Relaxed surfaces of TaON (P21/c)

Miller indices refer to the conventional cell with roughly a = 5.0 Å, b = 5.0 Å, c = 5.2 Å, beta = 99.6°. A slab's termination, or an adsorbate's site, needn't be the most stable one. Unless it was free, the lattice is the bulk crystal's, which may come from another functional.

A (100) slab (12 N, 12 O and 12 Ta atoms), relaxed in r2SCAN+rVV10:
36
Lattice="5.0276 0 0 0 5.1746 0 0 0 28.9531" pbc="T T F"
O 3.918 1.628 7.498
O 3.623 4.215 7.498
Ta 2.874 0.515 8.63
Ta 4.667 3.102 8.63
N 1.281 1.721 9.221
N 1.232 4.308 9.221
N 3.741 1.825 9.979
N 3.801 4.412 9.979
Ta 0.271 0.478 10.59
Ta 2.243 3.065 10.59
O 0.874 2.193 11.711
O 1.64 4.781 11.711
O 4.171 0.498 12.355
O 3.37 3.085 12.355
Ta 4.783 2.224 13.469
Ta 2.758 4.811 13.469
N 1.29 0.877 14.186
N 1.224 3.465 14.186
N 3.738 0.995 14.767
N 3.804 3.583 14.767
Ta 2.269 2.236 15.484
Ta 0.245 4.824 15.484
O 0.856 1.375 16.598
O 1.657 3.962 16.598
O 3.388 2.267 17.243
O 4.154 4.854 17.243
Ta 4.757 1.395 18.363
Ta 2.785 3.982 18.363
N 1.287 0.048 18.974
N 1.227 2.635 18.974
N 3.746 0.152 19.732
N 3.795 2.739 19.732
Ta 2.153 1.358 20.323
Ta 0.36 3.945 20.323
O 1.109 0.245 21.455
O 1.404 2.833 21.455

A (11-1) slab (16 N, 16 O and 16 Ta atoms), relaxed in r2SCAN+rVV10:
48
Lattice="6.543 0 0 3.1034 6.3422 0 0 0 26.4841" pbc="T T F"
O 4.889 5.638 7.522
N 4.687 0.122 7.808
N 3.206 3.412 7.898
O 6.747 1.329 8.249
Ta 3.085 5.426 8.297
Ta 4.714 1.992 8.549
O 6.045 3.569 8.646
Ta 1.48 2.713 8.86
Ta 6.28 5.617 8.874
N 2.873 1.301 9.3
N 8.146 4.653 9.538
O 4.2 5.47 9.893
O 5.02 1.731 10.473
N 7.695 2.415 10.85
N 6.407 5.774 11.053
Ta 3.017 1.516 11.352
O 3.276 3.522 11.543
Ta 7.803 4.392 11.565
Ta 4.572 5.068 11.823
O 9.108 5.921 11.912
Ta 6.3 1.547 12.104
N 5.963 3.648 12.331
N 1.618 0.668 12.581
O 4.327 1.389 12.895
O 8.086 4.052 13.589
N 4.252 4.772 13.903
N 6.451 1.793 14.153
Ta 6.113 3.894 14.38
O 6.409 5.862 14.572
Ta 1.298 0.373 14.662
Ta 4.61 1.049 14.919
O 2.594 1.918 14.941
Ta 2.853 3.925 15.132
N 9.11 6.009 15.431
N 4.718 3.026 15.634
O 7.393 3.709 16.011
O 4.773 6.313 16.591
N 4.267 0.788 16.946
N 2.997 4.14 17.184
Ta 4.391 2.728 17.624
Ta 9.237 6.166 17.61
O 6.368 1.872 17.838
Ta 7.699 3.448 17.935
Ta 2.786 0.014 18.187
O 5.667 4.111 18.236
N 2.664 2.028 18.586
N 7.727 5.319 18.677
O 4.085 6.145 18.962

A (111) slab (16 N, 16 O and 16 Ta atoms), relaxed in r2SCAN+rVV10:
48
Lattice="7.0607 0 0 -2.975 6.5729 0 0 0 25.4129" pbc="T T F"
O 0.93 0.934 7.521
N 5.109 1.615 7.739
O 0.139 5.812 7.908
N 3.428 4.879 7.989
Ta -1.896 5.849 8.5
Ta 1.867 6.301 8.473
Ta -0.125 2.117 8.735
Ta 3.866 2.939 8.715
O 1.803 2.846 9.118
N -1.4 3.788 9.054
N 6.668 0.364 9.582
O 3.9 1.1 9.798
O 1.574 5.295 10.219
N -1.233 5.972 10.438
O 3.7 3.6 10.663
N -0.086 2.582 10.824
Ta 1.689 3.554 11.205
Ta -1.446 4.059 11.184
Ta 3.501 0.086 11.484
Ta 0.325 0.563 11.479
N 2.116 1.554 11.827
O 5.397 0.527 11.997
N 0.248 4.724 12.259
O 4.54 5.432 12.504
O 5.139 3.057 12.909
N 2.37 3.766 13.154
O 0.197 1.39 13.416
N 3.478 0.362 13.586
Ta 5.268 1.353 13.934
Ta 2.092 1.83 13.928
Ta 4.064 4.43 14.228
Ta 0.929 4.935 14.208
N 2.704 5.907 14.589
O -1.082 4.889 14.75
N 3.851 2.517 14.975
O 1.045 3.194 15.194
O 1.693 0.816 15.615
N 5.986 1.552 15.831
O 0.816 5.643 16.295
N 4.019 4.701 16.359
Ta -1.248 5.55 16.698
Ta 2.743 6.373 16.677
Ta 0.751 2.189 16.94
Ta 4.514 2.641 16.912
N -0.81 3.61 17.424
O 2.479 2.677 17.505
N 0.485 0.302 17.674
O 4.663 0.982 17.891

A (011) slab (12 N, 12 O and 12 Ta atoms), relaxed in r2SCAN+rVV10:
36
Lattice="4.9575 0 0 0.8616 7.1632 0 0 0 24.4071" pbc="T T F"
O 2.415 1.754 7.525
N 4.895 4.344 7.601
N 4.811 0.669 7.668
Ta 1.161 5.881 8.02
Ta 0.777 2.476 8.075
O 3.019 6.365 8.496
O 2.074 4.102 8.705
Ta 3.313 0.823 9.096
Ta 3.796 4.576 9.449
N 4.243 2.618 9.507
N 5.224 6.151 9.64
O 1.563 1.66 9.818
O 2.529 5.267 11.034
N 3.824 0.772 11.208
Ta 0.32 2.273 11.327
N 4.795 4.268 11.303
Ta 0.796 6.158 11.662
O 1.149 0.496 12.227
O 2.085 2.821 12.18
Ta 3.3 4.323 12.745
Ta 2.914 1.044 13.08
N 4.258 6.212 13.104
N 4.367 2.545 13.199
O 1.567 5.213 13.373
O 1.671 1.658 14.589
N 3.83 4.33 14.767
N 3.949 0.699 14.9
Ta 5.257 5.904 14.958
Ta 4.879 2.494 15.311
O 2.022 6.378 15.702
O 1.077 4.115 15.911
Ta 2.458 0.841 16.332
Ta 2.935 4.6 16.387
N 3.38 2.648 16.739
N 4.159 6.137 16.807
O 0.819 1.563 16.882

A (11-1) slab (24 N, 24 O and 24 Ta atoms), relaxed in r2SCAN+rVV10 with the first 24 atoms held:
72
Lattice="6.543 0 0 3.1034 6.3422 0 0 0 32.6135" pbc="T T F"
O 8.094 4.079 13.579
N 4.24 4.785 13.915
N 6.453 1.786 14.139
Ta 6.106 3.896 14.399
O 6.374 5.869 14.641
Ta 1.283 0.366 14.676
Ta 4.588 1.09 14.873
O 2.599 1.929 14.907
Ta 2.868 3.901 15.149
N 9.063 6.012 15.41
N 4.734 3.013 15.634
O 7.423 3.719 15.969
O 1.551 0.093 16.644
N 4.24 0.799 16.98
N 3.014 4.142 17.203
Ta 9.209 6.253 17.464
O 6.374 1.883 17.706
Ta 4.386 2.722 17.741
Ta 7.691 3.446 17.938
O 5.703 4.285 17.972
Ta 5.971 6.258 18.214
N 2.52 2.026 18.475
N 7.837 5.369 18.698
O 3.983 6.075 19.034
O 4.891 5.634 7.524
N 4.687 0.12 7.807
N 3.207 3.408 7.893
O 6.748 1.319 8.26
Ta 3.087 5.425 8.299
Ta 4.716 1.988 8.547
O 6.054 3.564 8.632
Ta 1.483 2.716 8.853
Ta 6.285 5.61 8.875
N 2.871 1.297 9.299
N 8.152 4.65 9.538
O 4.211 5.453 9.893
O 5.017 1.738 10.473
N 7.695 2.418 10.847
N 6.411 5.771 11.053
Ta 3.012 1.517 11.341
O 3.277 3.516 11.556
Ta 7.803 4.389 11.581
Ta 4.576 5.068 11.825
O 9.116 5.926 11.897
Ta 6.313 1.545 12.096
N 5.958 3.646 12.342
N 1.627 0.667 12.58
O 4.326 1.367 12.894
O 4.648 2.445 19.72
N 7.346 3.145 20.033
N 3.016 0.166 20.272
Ta 2.661 2.267 20.518
O 2.961 4.228 20.717
Ta 7.501 5.086 20.789
Ta 4.274 5.765 21.032
O 5.697 0.296 21.057
Ta 5.962 2.295 21.273
N 5.666 4.383 21.56
N 1.279 1.394 21.766
O 3.957 2.074 22.14
O 7.866 4.701 22.72
N 3.925 5.504 23.076
N 6.103 2.514 23.315
Ta 5.792 4.544 23.739
Ta 0.948 1.096 23.761
O 2.92 0.248 23.982
Ta 4.258 1.824 24.066
Ta 2.448 4.729 24.314
O 2.226 2.492 24.353
N 5.766 0.404 24.721
N 4.286 3.692 24.807
O 7.186 4.52 25.09
